Relaxed structures: Ag3Cd2BiO6

In Ag3Cd2BiO6, one O atom in 18 (site 2 of 2) was replaced by H, S or As. All runs used one cell of 36 atoms, in which the atoms and the lattice relaxed.

H substituting for O (site 2 of 2) in Ag3Cd2BiO6 (C2/m), 1 in 18, relaxed in r2SCAN:
36
Lattice="-0.9342 -5.0725 -6.3397 -0.9106 5.0924 -6.3595 7.8875 0.0302 -6.304" pbc="T T T"
O 6.058 0.053 -16.958
Cd 5.015 -1.646 -15.826
Bi 2.082 0.044 -15.822
O 3.895 0.065 -14.718
Ag 4.016 0.047 -12.662
Ag 6.933 1.564 -12.652
Ag 1.127 1.717 -12.694
Ag 1.337 -1.65 -12.564
H 1.289 -1.817 -10.909
O 3.893 -3.475 -10.587
O 6.856 -1.533 -10.601
O 4.123 0.034 -10.603
O 6.881 1.608 -10.589
O 1.033 1.692 -10.643
O 3.915 3.547 -10.591
Cd 5.924 -3.336 -9.487
Cd 3.041 -1.662 -9.488
Bi 5.942 0.035 -9.5
Bi 0.048 0.081 -9.526
Cd 3.009 1.742 -9.476
O 2.07 -3.429 -8.407
O -0.819 -1.632 -8.444
O 5.038 -1.531 -8.374
O 1.948 -0.018 -8.412
O -0.844 1.609 -8.411
O 5.039 1.612 -8.389
O 2.113 3.578 -8.327
Ag -0.928 -1.614 -6.372
Ag 4.922 -1.507 -6.302
Ag 2.086 -0.019 -6.339
Ag 7.725 0.061 -6.297
Ag 4.914 1.58 -6.319
O 2.118 0.038 -4.25
Cd 0.999 -1.662 -3.139
Cd 0.98 1.657 -3.119
O -0.152 -0.008 -2.055

H substituting for O (site 2 of 2) in Ag3Cd2BiO6 (C2/m), 1 in 18, relaxed in PBEsol:
36
Lattice="-0.9422 -5.0535 -6.2834 -0.9077 5.09 -6.3181 7.8653 0.048 -6.2491" pbc="T T T"
O 6.012 0.078 -16.83
Bi 2.064 0.069 -15.696
O 3.892 0.09 -14.595
Ag 3.991 0.062 -12.563
Ag 6.908 1.551 -12.556
Ag 1.135 1.749 -12.593
Ag 1.412 -1.601 -12.453
H 1.345 -1.771 -10.803
O 1.034 1.716 -10.567
O 3.881 -3.441 -10.508
O 6.843 -1.53 -10.523
O 4.085 0.058 -10.53
O 6.871 1.632 -10.517
O 3.906 3.544 -10.526
Bi 0.046 0.082 -9.468
Cd 5.901 -3.311 -9.401
Cd 3.016 -1.637 -9.422
Bi 5.917 0.052 -9.43
Cd 2.991 1.757 -9.395
Cd 0.085 3.431 -9.417
Cd 5.931 3.435 -9.42
O -0.837 -1.627 -8.372
O 2.048 -3.387 -8.322
O 4.997 -1.522 -8.301
O 1.945 0.001 -8.333
O -0.853 1.618 -8.345
O 5.009 1.643 -8.317
O 2.102 3.578 -8.248
Ag -0.924 -1.605 -6.324
Ag 4.885 -1.477 -6.254
Ag 2.078 -0.007 -6.286
Ag 4.879 1.593 -6.272
Ag 7.65 0.085 -6.238
O 2.087 0.048 -4.22
Cd 0.971 1.653 -3.079
O -0.15 -0.01 -2.026

S substituting for O (site 2 of 2) in Ag3Cd2BiO6 (C2/m), 1 in 18, relaxed in r2SCAN:
36
Lattice="-0.7718 -4.9054 -6.2344 -0.7658 5.3275 -6.5776 8.0219 0.2154 -6.5725" pbc="T T T"
O 6.449 0.547 -17.22
Cd 5.397 2.256 -16.161
Cd 5.406 -1.182 -16.058
O 4.28 0.553 -15.014
Ag 1.623 -1.021 -13.128
Ag 7.179 5.52 -13.068
Ag 7.235 1.982 -12.954
Ag 7.228 -1.047 -12.886
Ag 4.343 0.417 -12.934
Ag 1.387 1.942 -12.893
S 1.168 -1.547 -10.994
O 4.202 3.842 -11.018
O 7.074 1.854 -10.857
O 7.032 -1.273 -10.824
O 4.346 0.263 -10.847
O 1.15 1.888 -10.824
O 4.164 -3.223 -10.717
Cd 3.252 2.009 -9.876
Bi 6.15 0.325 -9.735
Bi 0.266 0.387 -9.568
Cd 3.268 -1.389 -9.52
Cd 0.265 -3.192 -9.241
O 2.381 3.858 -8.921
O 5.282 -1.227 -8.552
O 5.251 1.916 -8.649
O 2.137 0.388 -8.542
O -0.573 1.965 -8.476
O 2.388 -3.251 -8.384
O -0.581 -1.211 -8.379
Ag 5.065 1.764 -6.57
Ag 5.185 -1.301 -6.482
Ag 2.145 0.291 -6.463
O 2.174 0.102 -4.396
Bi 4.037 0.123 -3.384
Cd 1.059 -1.584 -3.242
O -0.068 0.055 -2.008

S substituting for O (site 2 of 2) in Ag3Cd2BiO6 (C2/m), 1 in 18, relaxed in PBEsol:
36
Lattice="-0.7997 -4.9414 -6.2259 -0.7842 5.2788 -6.5007 7.9749 0.1813 -6.4937" pbc="T T T"
O 6.356 0.45 -17.087
Cd 5.319 2.151 -16.021
Cd 5.326 -1.279 -15.938
O 4.218 0.446 -14.882
Ag 1.647 -1.108 -13.025
Ag 7.09 5.439 -12.914
Ag 7.141 -1.116 -12.777
Ag 4.282 0.329 -12.828
Ag 1.334 1.825 -12.785
Ag 7.158 1.887 -12.828
S 1.149 -1.621 -10.911
O 4.17 3.776 -10.911
O 4.279 0.209 -10.766
O 7.034 1.816 -10.758
O 4.12 -3.252 -10.662
O 6.989 -1.335 -10.738
O 1.126 1.84 -10.742
Cd 3.208 1.95 -9.788
Bi 6.094 0.27 -9.647
Bi 0.229 0.32 -9.498
Cd 3.213 -1.441 -9.438
Cd 0.218 -3.25 -9.181
O 2.328 3.778 -8.817
O 5.184 1.865 -8.552
O 5.215 -1.303 -8.475
O 2.107 0.331 -8.452
O -0.628 1.901 -8.4
O 2.328 -3.304 -8.322
O -0.639 -1.295 -8.322
Ag 5.019 1.728 -6.499
Ag 5.155 -1.317 -6.428
Ag 2.113 0.292 -6.399
O 2.135 0.099 -4.359
Bi 4.012 0.11 -3.348
Cd 1.043 -1.604 -3.224
O -0.073 0.021 -1.984
